Relaxed point defects in Ta4Ga2C (Pbam)

Each is one defect in a periodic cell, named by the atoms that it adds and removes. Nearby atoms may have rearranged, and its site needn't be the most stable one. Unless it was free, the lattice is the bulk crystal's, which may come from another functional.

One interstitial He atom (C8Ga16HeTa32), relaxed in r2SCAN with the lattice free:
57
Lattice="-7.21 0.0126 -6.169 7.21 -0.0126 -6.1691 0.0173 -9.936 6.1691" pbc="T T T"
Ta -1.305 -0.759 -9.282
Ga -0.445 -3.61 -9.186
Ta -2.624 -2.983 -7.726
Ta 1.015 -1.928 -7.718
Ga 0.452 -6.228 -6.191
Ta -2.318 -5.735 -6.185
Ta 2.304 -4.169 -6.192
Ga -0.451 -3.681 -6.193
Ga -4.061 -1.252 -6.187
Ga 3.163 -1.258 -6.201
Ta -1.301 -0.778 -6.2
Ta 5.905 -0.771 -6.194
C 0.017 -9.924 -4.654
Ta -0.989 -7.962 -4.653
Ta 2.628 -6.895 -4.654
C -3.627 -4.957 -4.653
C 3.629 -4.949 -4.654
Ta -2.623 -2.998 -4.653
Ta 4.59 -2.97 -4.654
Ta -6.23 -1.936 -4.654
Ta 1.002 -1.949 -4.654
C 0.011 -0.009 -4.654
Ta 1.311 -9.14 -3.116
Ga 4.077 -8.656 -3.146
Ga -3.156 -8.637 -3.128
Ga 0.452 -6.228 -3.116
Ta -2.318 -5.735 -3.121
Ta -4.919 -4.172 -3.112
Ta 2.304 -4.169 -3.115
Ga -0.451 -3.681 -3.114
Ga -4.061 -1.252 -3.12
Ga 3.162 -1.258 -3.107
Ta -1.301 -0.778 -3.107
Ta 4.916 -5.71 -3.047
C 0.013 -9.924 -1.574
Ta -1.007 -7.982 -1.581
Ta 6.203 -7.994 -1.557
Ta 2.647 -6.93 -1.6
C -3.627 -4.937 -1.583
C 3.583 -4.95 -1.555
Ta -2.625 -2.984 -1.581
Ta 1.014 -1.928 -1.589
Ta -4.563 -6.917 -1.538
Ga 0.503 -6.287 -0.153
Ta -2.293 -5.698 -0.092
Ga -0.444 -3.61 -0.121
Ta 1.316 -9.153 -0.038
Ta -5.899 -9.127 -0.022
Ga -3.133 -8.643 0.008
Ga 4.054 -8.649 -0.01
Ta 2.292 -4.184 -0.026
Ta -0.919 -8.021 1.515
Ta 2.576 -6.924 1.516
He -1.1 -5.39 1.516
Ta 1.316 -9.153 3.069
Ga 0.502 -6.288 3.184
C 0.013 -9.924 4.605
